Relaxed structures from a DFT study of the reaction Si-CH3 + HF → Si-F + CH4 of one molecule with one Si-CH3 bond in organosilicate glass (SiCOH) with one methyl group to each Si (modelled as Si22C22O33H66)

They can include metastable forms, forms that only their symmetry keeps from distorting, and reference structures, such as a clean host or a free molecule. Many lattices were held, and may come from another functional. Learned potentials proposed many of the starting structures, and made any amorphous part.

A cell of the film with the gas or its products, at a minimum along the reaction's path (22 C, 1 F, 67 H, 33 O and 22 Si atoms), relaxed in r2SCAN+rVV10:
145
Lattice="11.7805 -0.0868 0.4694 -0.0951 12.0112 -0.5051 0.4679 -0.5009 11.1745" pbc="T T T"
O 1.058 5.541 -0.004
O 0.843 10.755 0.263
C 10.443 0.194 0.511
H 10.89 1.193 0.512
Si 2.426 10.806 0.649
Si 2.529 5.657 0.698
H 7.877 9.248 0.729
H 5.451 8.94 0.863
H 2.815 1.229 0.964
H 10.089 3.685 1.02
O 2.776 7.214 1.067
C 8.781 8.747 1.087
H 7.268 11.664 1.07
O 7.22 2.712 1.175
H 9.335 5.209 1.449
H 10.088 -0.016 1.526
H 5.64 7.364 1.636
H 4.198 0.435 1.697
C 3.104 0.457 1.683
H 8.462 7.863 1.651
C 9.58 4.213 1.837
C 5.24 8.376 1.777
H 9.286 9.427 1.776
O 2.692 9.733 1.84
H 2.544 3.543 1.994
C 6.786 11.84 2.037
H 0.757 1.476 2.073
Si 3.418 8.294 2.114
C 2.683 4.607 2.206
H 6.08 0.554 2.375
Si 8.084 3.278 2.434
H 6.341 10.905 2.386
H 10.346 4.303 2.62
H 3.702 4.722 2.598
H 5.795 8.837 2.6
H 2.758 0.748 2.677
C 0.147 2.033 2.786
H 0.453 3.082 2.759
H 10.886 1.886 2.934
H 1.987 4.895 3
H 6.677 5.234 2.96
H 11.294 9.088 3.05
O 8.607 1.975 3.276
O 9.247 11.528 3.423
C 6.976 4.319 3.489
H 9.752 5.669 3.631
H 6.066 3.761 3.738
Si 8.07 0.516 3.759
H 9.822 8.462 3.826
C 3.062 7.802 3.86
H 1.986 7.678 4.027
C 10.701 9.093 3.973
H 3.556 6.859 4.115
H 3.4 11.187 4.158
H 7.452 4.609 4.431
H 4.655 0.501 4.501
Si 0.259 1.366 4.49
F 9.671 6.031 4.49
Si 10.286 10.814 4.465
O 11.658 11.683 4.496
H 3.425 8.562 4.562
H 11.3 8.628 4.762
H 7.508 8.838 4.883
H 0.449 5.019 5.004
O 1.732 1.605 5.124
H 4.059 4.851 5.084
C 4.048 -0.057 5.22
O 7.329 0.7 5.198
H 1.375 9.86 5.343
H 6.627 10.311 5.322
H 4.631 11.456 5.415
C 7.142 9.435 5.727
O 10.906 2.019 5.851
O 9.593 10.876 5.947
H 1.586 4.098 6.009
C 0.983 5.009 5.962
H 5.41 5.579 5.975
H 1.652 5.875 5.976
Si 2.877 1.036 6.13
C 4.476 5.019 6.082
O 6.166 2.799 6.305
H 7.751 6.516 6.3
H 6.412 8.825 6.268
C 1.136 9.596 6.378
H 1.433 8.556 6.539
Si 7.165 1.556 6.553
H 3.769 5.636 6.643
O 3.592 2.357 6.741
Si 8.561 9.946 6.799
Si 4.798 3.423 6.935
H 11.829 9.564 6.965
O 8.579 2.102 7.072
Si 10.173 2.323 7.264
H 8.236 5.136 7.284
C 7.969 6.195 7.324
O 9.4 8.666 7.311
O 2.182 0.222 7.355
Si 1.957 10.762 7.541
O 10.358 3.905 7.577
O 6.489 0.605 7.684
O 10.81 6.499 7.677
Si 11.507 5.031 7.767
H 5.138 7.854 7.826
H 7.061 6.299 7.925
O 3.457 10.237 7.922
Si 9.37 7.191 7.991
O 8.062 10.794 8.104
H 10.714 0.24 8.446
O 4.991 3.673 8.528
H 1.447 7.718 8.484
C 10.827 1.31 8.644
H 11.889 1.509 8.819
O 0.348 4.91 8.799
H 2.831 6.663 8.844
C 5.341 8.254 8.824
H 7.731 3.81 8.937
H 6.427 8.343 8.944
O 1.101 10.954 8.905
Si 6.989 -0.169 9.024
Si 4.519 9.886 9.102
H 2.163 2.761 9.215
O 5.635 11.073 9.159
C 1.958 7.164 9.277
H 3.07 1.28 9.542
H 10.282 1.54 9.564
O 9.271 7.394 9.607
H 4.99 7.513 9.551
C 2.872 2.292 9.906
Si 4.416 3.29 10.003
C 8.012 3.745 9.99
H 9.105 3.702 10.041
Si 0.807 5.921 9.999
H 2.315 7.88 10.021
O 7.582 0.885 10.095
O 11.24 9.039 10.343
H 7.692 4.678 10.472
O 3.763 9.851 10.529
Si 12.033 10.42 10.684
Si 7.204 2.309 10.809
O 5.582 2.474 10.794
O 4.13 4.696 10.787
Si 10.29 7.802 10.813
H 2.369 2.22 10.877
H 10.05 -0.298 11.011
O 11.267 6.532 11.129

A cell of the film with the gas or its products, at a minimum along the reaction's path (22 C, 1 F, 67 H, 33 O and 22 Si atoms), relaxed in r2SCAN+rVV10:
145
Lattice="11.7805 -0.0868 0.4694 -0.0951 12.0112 -0.5051 0.4679 -0.5009 11.1745" pbc="T T T"
O 1.049 5.619 0.088
O 0.839 10.783 0.263
C 10.462 0.255 0.507
H 10.903 1.257 0.502
Si 2.43 10.834 0.624
H 7.887 9.442 0.655
H 10.086 3.485 0.824
Si 2.537 5.712 0.754
H 2.777 1.252 0.861
H 5.487 8.979 0.924
H 9.265 5.04 0.971
H 7.225 11.766 1.034
O 2.819 7.266 1.109
C 8.759 8.913 1.053
O 7.108 2.734 1.173
H 10.113 0.049 1.525
H 4.21 0.503 1.539
C 9.574 4.15 1.529
C 3.117 0.505 1.583
H 8.392 8.044 1.609
H 5.662 7.432 1.757
H 9.263 9.582 1.752
O 2.705 9.798 1.846
C 5.258 8.446 1.853
H 2.582 3.594 2.032
H 0.742 1.421 2.072
Si 3.432 8.363 2.155
Si 8.116 3.339 2.323
H 10.299 4.473 2.281
C 2.702 4.658 2.258
H 6.033 0.606 2.384
H 6.35 10.958 2.357
C 6.856 -0.101 2.52
H 2.817 0.82 2.586
H 0.497 3.068 2.692
H 3.716 4.785 2.658
H 5.794 8.938 2.671
C 0.16 2.031 2.765
H 6.771 5.345 2.818
H 10.895 1.914 2.919
H 1.99 4.927 3.045
H 11.262 9.16 3.042
O 8.605 2.044 3.216
C 7.128 4.482 3.394
O 9.22 11.607 3.415
Si 8.049 0.604 3.72
H 6.255 3.963 3.803
H 9.784 8.528 3.792
C 3.047 7.888 3.9
C 10.662 9.159 3.959
H 1.971 7.751 4.053
H 3.371 11.251 4.076
H 7.729 4.848 4.232
H 3.546 6.951 4.168
H 4.622 0.568 4.414
Si 0.253 1.416 4.486
Si 10.22 10.869 4.471
H 3.394 8.654 4.603
F 10.206 4.435 4.651
H 11.256 8.692 4.752
H 7.426 8.816 4.903
H 10.434 3.574 5.002
O 11.673 -0.251 5.089
C 4.035 -0.005 5.137
H 4.034 4.873 5.062
O 7.308 0.794 5.161
O 1.701 1.641 5.167
H 0.638 5.04 5.169
H 6.598 10.327 5.308
H 4.638 11.492 5.3
H 1.352 9.861 5.353
C 7.075 9.438 5.735
O 10.897 2.192 5.787
H 5.474 5.555 5.841
O 9.501 10.887 5.939
C 4.517 5.057 6.027
Si 2.9 1.068 6.111
C 1.071 5.013 6.175
H 1.67 4.103 6.272
H 1.736 5.878 6.27
H 6.313 8.868 6.274
O 6.216 2.87 6.377
H 7.6 6.597 6.425
C 1.042 9.679 6.386
Si 7.176 1.589 6.554
H 3.882 5.737 6.598
H 1.188 8.617 6.603
O 3.632 2.388 6.701
Si 8.501 9.935 6.804
Si 4.809 3.481 6.93
H 11.75 9.794 6.925
O 8.614 2.072 7.079
H 8.267 5.157 7.196
Si 10.195 2.331 7.275
O 9.363 8.659 7.296
O 2.267 0.233 7.354
C 7.946 6.186 7.379
Si 1.962 10.78 7.535
O 6.496 0.606 7.654
O 10.373 3.887 7.676
O 10.787 6.495 7.686
H 5.162 7.807 7.849
Si 11.498 5.042 7.877
O 3.426 10.151 7.888
Si 9.355 7.199 8.014
H 7.098 6.164 8.068
O 8.016 10.774 8.119
H 10.837 0.171 8.251
C 10.913 1.223 8.537
O 4.914 3.766 8.524
H 1.461 7.711 8.498
H 11.963 1.452 8.741
C 5.356 8.238 8.835
H 7.62 3.766 8.892
H 2.811 6.617 8.874
O 1.144 11.027 8.916
Si 6.948 -0.171 9.011
H 6.439 8.351 8.953
Si 4.497 9.856 9.077
O 5.571 11.08 9.108
H 2.074 2.913 9.216
C 1.961 7.163 9.302
O 12.03 4.872 9.412
H 2.934 1.39 9.481
H 10.35 1.359 9.466
O 9.289 7.429 9.625
H 5.019 7.509 9.581
C 2.775 2.395 9.88
C 7.931 3.715 9.937
Si 4.351 3.342 9.994
H 9.023 3.653 9.96
H 2.355 7.888 10.016
O 7.52 0.873 10.101
Si 0.783 5.987 10.094
O 11.242 9.118 10.291
H 7.643 4.663 10.41
O 3.743 9.829 10.506
O 5.499 2.461 10.74
Si 12.048 10.48 10.673
Si 7.123 2.305 10.799
O 4.11 4.73 10.823
Si 10.294 7.901 10.823
H 2.281 2.311 10.854
H 10.062 -0.247 11.016
O 11.283 6.666 11.219

A cell of the film with the gas or its products, at a minimum along the reaction's path (22 C, 1 F, 67 H, 33 O and 22 Si atoms), relaxed in r2SCAN+rVV10:
145
Lattice="11.7805 -0.0868 0.4694 -0.0951 12.0112 -0.5051 0.4679 -0.5009 11.1745" pbc="T T T"
O 1.264 5.697 -0.149
O 0.855 10.666 0.321
H 10.19 4.756 0.422
C 10.64 3.767 0.49
H 9.857 3.019 0.607
C 10.49 0.175 0.659
H 10.953 1.162 0.721
Si 2.619 5.746 0.742
Si 2.421 10.826 0.748
H 7.943 9.147 0.768
H 5.559 9.074 1.035
H 2.66 1.267 1.096
O 2.945 7.291 1.097
C 8.872 8.661 1.083
O 7.397 2.783 1.214
H 7.252 11.76 1.214
H 11.296 3.747 1.359
H 8.606 7.745 1.621
H 10.134 -0.09 1.661
C 2.988 0.504 1.805
H 4.082 0.548 1.833
H 5.772 7.503 1.813
H 9.379 9.334 1.776
C 5.333 8.5 1.94
O 2.735 9.776 1.947
H 2.277 3.692 2.068
H 0.701 1.738 2.162
Si 3.505 8.357 2.204
C 2.45 4.75 2.281
H 6.034 0.65 2.47
H 6.285 11.012 2.504
F 8.762 4.532 2.637
C 6.837 -0.066 2.67
Si 7.711 3.332 2.693
H 2.612 0.754 2.799
H 5.777 4.774 2.797
H 5.839 8.976 2.785
H 3.371 4.814 2.87
H 1.63 5.11 2.909
H 0.249 3.243 2.987
H 10.797 1.963 3.078
H 11.247 9.142 3.107
C 11.835 2.082 3.396
O 8.44 2.133 3.509
C 6.186 4.003 3.461
O 9.219 11.659 3.504
H 5.418 3.233 3.595
Si 8.006 0.609 3.913
C 3.101 7.825 3.928
H 9.772 8.535 3.889
C 10.653 9.167 4.027
H 2.021 7.699 4.061
H 3.591 6.882 4.19
H 3.406 11.244 4.258
H 6.393 4.448 4.436
Si 10.252 10.894 4.519
H 4.637 0.574 4.579
Si 0.236 1.423 4.586
H 3.44 8.581 4.646
H 11.255 8.722 4.827
H 0.239 4.95 4.862
H 7.454 8.938 4.907
O 11.736 -0.275 5.055
O 1.718 1.642 5.207
C 4.046 0.013 5.309
H 4.061 4.966 5.289
O 7.297 0.718 5.374
H 1.354 10.001 5.435
H 6.546 10.353 5.46
H 4.645 11.543 5.501
H 1.527 5.877 5.645
H 1.506 4.106 5.771
C 0.878 5.001 5.751
C 7.107 9.477 5.797
O 10.895 2.041 5.984
O 9.562 10.932 6
Si 2.867 1.095 6.221
C 4.392 5.093 6.323
H 5.264 5.754 6.33
H 7.819 6.459 6.254
H 6.422 8.815 6.335
O 6.148 2.864 6.433
H 1.602 8.635 6.53
C 1.208 9.652 6.463
Si 7.158 1.631 6.699
O 3.57 2.419 6.837
Si 8.547 9.979 6.844
H 3.584 5.584 6.875
Si 4.778 3.466 7.088
H 11.909 9.517 7.117
O 8.575 2.206 7.179
H 8.237 5.132 7.344
C 8 6.198 7.303
O 9.4 8.686 7.302
Si 10.178 2.351 7.399
O 2.19 0.283 7.454
O 10.833 6.521 7.608
Si 2.005 10.824 7.645
O 10.446 3.916 7.748
Si 11.582 5.075 7.699
O 6.506 0.694 7.852
H 7.077 6.365 7.865
Si 9.398 7.202 7.966
H 5.138 7.912 7.954
O 3.517 10.337 8.037
O 8.067 10.804 8.168
H 10.666 0.2 8.442
H 1.548 7.987 8.496
O 0.644 5.079 8.623
C 10.789 1.249 8.727
O 5.001 3.653 8.682
H 2.973 6.968 8.777
H 11.853 1.42 8.92
C 5.4 8.337 8.927
H 7.589 3.871 8.992
H 6.489 8.448 8.975
O 1.146 11.011 9.007
Si 7.045 -0.13 9.145
C 2.083 7.4 9.246
Si 4.568 9.963 9.223
H 2.25 2.773 9.347
O 5.693 11.14 9.312
O 9.311 7.388 9.58
H 10.243 1.414 9.656
H 5.111 7.608 9.692
H 3.097 1.279 9.762
Si 0.99 6.069 9.876
C 7.983 3.789 10.006
H 9.074 3.771 9.95
H 2.409 8.068 10.044
C 2.915 2.309 10.083
O 7.711 0.893 10.204
Si 4.489 3.26 10.177
O 11.237 9.087 10.305
H 7.694 4.7 10.546
O 3.815 9.925 10.649
H 11.688 3.061 10.766
Si 10.352 7.8 10.768
Si 12.056 10.421 10.751
Si 7.294 2.328 10.875
O 5.664 2.4 10.911
H 2.371 2.288 11.032
O 4.309 4.654 11.008
O 11.397 6.572 10.991
H 10.094 -0.259 11.166

A cell of the film after the reaction, with the volatile product taken out (21 C, 1 F, 63 H, 33 O and 22 Si atoms), relaxed in r2SCAN+rVV10:
140
Lattice="11.7805 -0.0868 0.4694 -0.0951 12.0112 -0.5051 0.4679 -0.5009 11.1745" pbc="T T T"
O 1.039 5.591 0.042
O 0.811 10.734 0.348
C 10.421 0.217 0.62
H 10.855 1.22 0.652
Si 2.4 10.825 0.704
Si 2.5 5.718 0.754
H 7.884 9.355 0.809
H 2.647 1.247 0.946
H 5.476 8.858 0.961
O 2.73 7.275 1.137
C 8.764 8.812 1.167
H 7.072 11.622 1.23
O 7.006 2.748 1.357
H 10.054 -0.022 1.625
H 4.136 0.558 1.566
F 9.478 3.507 1.577
C 3.045 0.512 1.652
H 8.41 7.926 1.704
H 5.572 7.297 1.779
C 5.223 8.331 1.887
H 9.288 9.458 1.873
O 2.722 9.798 1.923
H 2.464 3.594 2.026
H 0.795 1.688 2.199
C 2.649 4.649 2.249
Si 3.394 8.332 2.196
C 6.63 11.797 2.216
Si 8.157 3.17 2.414
H 5.92 0.514 2.592
H 3.675 4.72 2.631
H 6.192 10.864 2.578
H 2.767 0.809 2.666
H 5.789 8.786 2.706
H 7.441 5.49 2.804
H 0.221 3.206 2.913
H 10.853 1.858 2.95
H 1.969 4.95 3.052
H 11.237 9.034 3.198
O 8.51 1.902 3.351
C 11.849 2.036 3.356
C 7.707 4.632 3.429
O 9.141 11.463 3.517
Si 7.97 0.461 3.885
C 2.994 7.853 3.938
H 9.749 8.456 3.971
H 6.859 4.402 4.084
H 8.551 4.918 4.067
H 1.912 7.771 4.087
C 10.639 9.076 4.116
H 3.446 6.892 4.2
H 3.327 11.28 4.214
H 4.547 0.622 4.549
O 11.576 11.712 4.528
H 3.374 8.6 4.645
Si 10.223 10.815 4.558
H 11.226 8.628 4.924
H 7.432 8.989 4.946
Si 11.938 1.317 5.036
H 4.122 4.89 5.079
H 0.438 5.061 5.074
O 1.611 1.652 5.243
C 3.966 0.043 5.273
O 7.303 0.692 5.351
H 1.309 9.949 5.43
H 6.503 10.378 5.523
H 4.572 11.565 5.451
C 7.076 9.504 5.846
O 10.772 2.005 5.929
C 0.948 5.067 6.046
H 5.412 5.631 6.049
H 1.561 4.163 6.109
C 4.473 5.071 6.101
H 1.606 5.941 6.066
O 9.56 10.908 6.053
Si 2.796 1.11 6.213
O 6.093 2.813 6.346
H 7.64 6.566 6.432
H 6.398 8.823 6.368
C 1.084 9.674 6.466
H 3.732 5.695 6.606
H 1.379 8.631 6.608
Si 7.101 1.593 6.671
O 3.509 2.448 6.797
Si 8.508 10.003 6.907
Si 4.745 3.48 6.981
H 11.779 9.645 7.07
O 8.493 2.171 7.213
Si 10.098 2.363 7.359
H 8.2 5.166 7.351
C 7.911 6.217 7.435
O 9.321 8.703 7.413
O 2.156 0.285 7.46
O 10.313 3.95 7.623
Si 1.927 10.82 7.632
O 10.745 6.541 7.728
O 6.419 0.676 7.827
Si 11.456 5.078 7.837
H 5.075 7.873 7.863
O 3.43 10.283 7.986
H 7.021 6.277 8.068
Si 9.312 7.227 8.089
O 8.029 10.87 8.205
H 1.394 7.747 8.517
H 10.62 0.304 8.582
O 4.948 3.745 8.57
C 10.778 1.374 8.743
H 11.854 1.54 8.858
H 2.776 6.683 8.856
C 5.298 8.27 8.858
H 6.385 8.358 8.957
O 1.09 11.004 9.009
Si 6.939 -0.121 9.149
H 7.758 3.844 9.12
H 2.09 2.891 9.248
Si 4.482 9.899 9.165
O 12.064 4.872 9.338
C 1.917 7.195 9.304
O 5.602 11.079 9.264
H 2.971 1.393 9.565
H 4.962 7.527 9.589
H 10.294 1.653 9.683
O 9.233 7.419 9.702
C 2.791 2.406 9.934
Si 4.356 3.367 10.043
H 2.295 7.915 10.033
Si 0.769 5.968 10.061
C 7.984 3.767 10.186
O 7.514 0.914 10.25
H 9.07 3.699 10.301
O 11.2 9.085 10.389
O 3.718 9.831 10.585
H 7.658 4.702 10.658
O 5.493 2.512 10.836
O 4.109 4.774 10.84
Si 12.006 10.448 10.772
H 2.285 2.339 10.904
Si 7.106 2.341 10.945
Si 10.264 7.849 10.895
H 10.032 -0.264 11.113
O 11.252 6.592 11.21

A cell of the film after the reaction, with the volatile product taken out (21 C, 1 F, 63 H, 33 O and 22 Si atoms), relaxed in r2SCAN+rVV10:
140
Lattice="11.7805 -0.0868 0.4694 -0.0951 12.0112 -0.5051 0.4679 -0.5009 11.1745" pbc="T T T"
O 1.037 5.592 0.048
O 0.805 10.726 0.341
C 10.418 0.217 0.626
H 10.854 1.22 0.659
Si 2.391 10.819 0.71
Si 2.502 5.712 0.753
H 7.891 9.378 0.803
H 2.652 1.242 0.964
H 5.478 8.846 1.025
O 2.741 7.266 1.139
C 8.757 8.809 1.155
H 7.103 11.635 1.208
O 7.03 2.744 1.336
H 10.056 -0.026 1.631
H 4.121 0.545 1.622
F 9.485 3.554 1.589
C 3.029 0.504 1.678
H 8.382 7.921 1.673
H 5.575 7.307 1.886
H 9.289 9.431 1.877
O 2.699 9.786 1.927
H 2.475 3.584 2.02
C 5.208 8.339 1.957
H 0.798 1.722 2.198
C 2.655 4.639 2.245
Si 3.372 8.324 2.216
C 6.65 11.818 2.188
Si 8.161 3.183 2.407
H 5.952 0.545 2.549
H 6.196 10.891 2.545
H 3.681 4.715 2.626
H 2.725 0.798 2.686
H 7.428 5.496 2.796
H 5.743 8.823 2.779
H 0.219 3.226 2.935
H 10.856 1.879 2.963
H 1.973 4.935 3.049
H 11.243 9.043 3.19
O 8.527 1.916 3.341
C 11.854 2.056 3.365
C 7.666 4.63 3.422
O 9.148 11.472 3.51
Si 7.982 0.475 3.87
C 2.934 7.84 3.948
H 6.792 4.39 4.035
H 9.756 8.463 3.964
H 8.48 4.91 4.101
H 1.849 7.772 4.078
C 10.646 9.084 4.108
H 3.369 6.871 4.212
H 3.327 11.266 4.208
H 4.556 0.601 4.54
O 11.584 11.716 4.516
Si 10.229 10.822 4.551
H 3.313 8.577 4.666
H 11.234 8.637 4.916
H 7.453 8.947 4.947
Si 11.95 1.319 5.038
H 4.089 4.893 5.094
H 0.462 5.037 5.08
O 1.625 1.644 5.242
C 3.973 0.026 5.266
O 7.305 0.705 5.331
H 1.307 9.944 5.433
H 4.578 11.543 5.441
H 6.537 10.369 5.465
C 7.09 9.496 5.824
O 10.789 2 5.942
H 5.408 5.626 6.032
O 9.564 10.914 6.045
H 1.577 4.156 6.135
C 0.96 5.056 6.056
C 4.468 5.07 6.106
H 1.614 5.933 6.074
Si 2.811 1.098 6.209
O 6.111 2.827 6.342
H 7.666 6.56 6.401
H 6.392 8.842 6.355
C 1.063 9.683 6.468
H 3.744 5.697 6.632
H 1.323 8.632 6.622
Si 7.108 1.597 6.659
O 3.529 2.433 6.79
Si 8.512 10.003 6.894
Si 4.755 3.477 6.978
H 11.76 9.69 7.06
O 8.503 2.159 7.208
Si 10.105 2.359 7.366
H 8.194 5.168 7.352
C 7.916 6.224 7.414
O 9.329 8.708 7.406
O 2.172 0.278 7.459
O 10.314 3.949 7.625
Si 1.924 10.816 7.634
O 10.749 6.539 7.716
O 6.416 0.675 7.805
Si 11.458 5.075 7.837
H 5.101 7.879 7.877
H 7.016 6.303 8.03
O 3.416 10.256 7.992
Si 9.316 7.228 8.076
O 8.017 10.867 8.189
H 1.406 7.761 8.535
H 10.61 0.307 8.608
O 4.954 3.736 8.569
C 10.78 1.377 8.757
H 11.858 1.533 8.867
H 2.779 6.68 8.859
C 5.312 8.277 8.874
H 6.398 8.376 8.983
O 1.086 11.014 9.009
Si 6.93 -0.119 9.13
H 7.769 3.833 9.095
H 2.096 2.873 9.245
Si 4.479 9.899 9.17
O 5.585 11.095 9.246
O 12.059 4.876 9.342
C 1.924 7.195 9.314
H 2.982 1.379 9.572
H 4.976 7.531 9.603
H 10.302 1.671 9.696
O 9.236 7.414 9.69
C 2.798 2.393 9.935
Si 4.359 3.361 10.041
Si 0.77 5.969 10.065
H 2.31 7.901 10.052
O 7.511 0.916 10.228
C 7.982 3.77 10.164
H 9.067 3.719 10.296
O 11.192 9.09 10.377
H 7.636 4.705 10.623
O 3.725 9.839 10.596
O 5.498 2.513 10.839
O 4.105 4.769 10.833
Si 12.002 10.449 10.768
H 2.291 2.33 10.904
Si 7.113 2.342 10.929
Si 10.262 7.851 10.885
H 10.028 -0.261 11.121
O 11.252 6.598 11.209

A cell of the film after the gas was taken out (22 C, 66 H, 33 O and 22 Si atoms), relaxed in r2SCAN+rVV10:
143
Lattice="11.7805 -0.0868 0.4694 -0.0951 12.0112 -0.5051 0.4679 -0.5009 11.1745" pbc="T T T"
O 1.071 5.541 -0.015
O 0.839 10.75 0.263
C 10.445 0.2 0.512
H 10.889 1.2 0.516
Si 2.422 10.803 0.647
Si 2.538 5.656 0.694
H 7.887 9.273 0.711
H 5.46 8.938 0.87
H 2.807 1.224 0.954
H 10.212 3.58 1.121
O 2.784 7.212 1.064
C 8.782 8.76 1.076
H 7.249 11.668 1.072
O 7.196 2.71 1.195
H 9.298 5.087 1.228
H 10.089 -0.013 1.526
H 5.644 7.364 1.648
H 8.453 7.871 1.623
H 4.193 0.437 1.686
C 3.099 0.456 1.674
C 9.593 4.192 1.786
C 5.244 8.376 1.785
H 9.285 9.43 1.776
O 2.693 9.732 1.839
H 2.531 3.54 1.986
C 6.771 11.846 2.04
H 0.742 1.472 2.066
Si 3.421 8.294 2.113
C 2.683 4.601 2.2
H 6.071 0.566 2.38
Si 8.114 3.283 2.421
H 6.319 10.914 2.389
H 10.233 4.524 2.612
H 3.702 4.705 2.595
H 5.795 8.84 2.609
H 2.754 0.75 2.668
C 0.133 2.024 2.783
H 0.429 3.076 2.756
H 10.871 1.877 2.936
H 6.748 5.267 2.947
H 1.986 4.894 2.991
H 11.252 9.034 3.083
O 8.604 1.971 3.278
O 9.229 11.514 3.423
C 7.05 4.361 3.488
Si 8.061 0.517 3.758
H 6.143 3.829 3.792
C 3.059 7.803 3.859
H 9.766 8.456 3.863
H 1.982 7.682 4.024
C 10.661 9.07 4.005
H 3.549 6.858 4.116
H 3.402 11.19 4.153
H 7.57 4.666 4.403
H 4.655 0.505 4.494
Si 0.25 1.351 4.482
Si 10.265 10.807 4.47
O 11.643 11.666 4.488
H 3.422 8.562 4.562
H 11.252 8.613 4.805
H 7.471 8.872 4.881
H 0.504 4.976 5.015
O 1.723 1.589 5.118
H 4.07 4.857 5.077
C 4.049 -0.053 5.214
O 7.328 0.692 5.204
H 1.362 9.868 5.346
H 6.6 10.334 5.364
H 4.632 11.461 5.409
C 7.121 9.451 5.745
O 10.901 2 5.852
C 1.009 4.998 5.988
H 5.429 5.571 5.965
H 1.667 5.871 5.999
O 9.579 10.881 5.956
Si 2.876 1.036 6.123
H 1.622 4.095 6.067
C 4.489 5.021 6.074
O 6.164 2.791 6.306
H 7.72 6.525 6.318
H 6.398 8.832 6.285
C 1.127 9.605 6.382
H 1.419 8.564 6.542
Si 7.165 1.551 6.557
H 3.79 5.647 6.635
O 3.585 2.365 6.728
Si 8.55 9.949 6.809
Si 4.797 3.423 6.929
H 11.821 9.58 6.975
O 8.577 2.099 7.077
Si 10.172 2.316 7.263
H 8.234 5.132 7.277
C 7.965 6.19 7.332
O 9.39 8.661 7.305
O 2.19 0.224 7.355
Si 1.96 10.766 7.542
O 10.36 3.903 7.56
O 10.803 6.493 7.641
O 6.494 0.602 7.693
Si 11.507 5.027 7.768
H 5.14 7.85 7.829
H 7.065 6.281 7.947
O 3.457 10.231 7.918
Si 9.371 7.188 7.991
O 8.06 10.788 8.121
H 10.712 0.244 8.459
O 4.986 3.675 8.522
H 1.453 7.714 8.471
C 10.829 1.315 8.65
H 11.893 1.511 8.819
H 2.832 6.647 8.818
C 5.343 8.252 8.826
H 7.737 3.782 8.941
H 6.429 8.345 8.944
O 1.111 10.966 8.909
Si 6.988 -0.171 9.037
Si 4.517 9.883 9.101
H 2.163 2.762 9.208
O 5.628 11.073 9.164
O 12.103 4.833 9.278
C 1.967 7.156 9.26
H 3.069 1.282 9.539
H 10.289 1.553 9.571
O 9.29 7.383 9.604
H 4.995 7.513 9.555
C 2.871 2.294 9.9
Si 4.418 3.289 9.998
C 8.016 3.729 9.995
Si 0.812 5.927 10
H 2.337 7.869 9.999
O 7.582 0.876 10.112
H 9.108 3.684 10.052
O 11.239 9.053 10.324
H 7.697 4.668 10.466
O 3.756 9.844 10.525
Si 12.035 10.428 10.682
Si 7.202 2.302 10.825
O 5.58 2.466 10.786
O 4.141 4.695 10.785
Si 10.302 7.813 10.812
H 2.366 2.225 10.87
H 10.051 -0.292 11.011
O 11.29 6.557 11.139
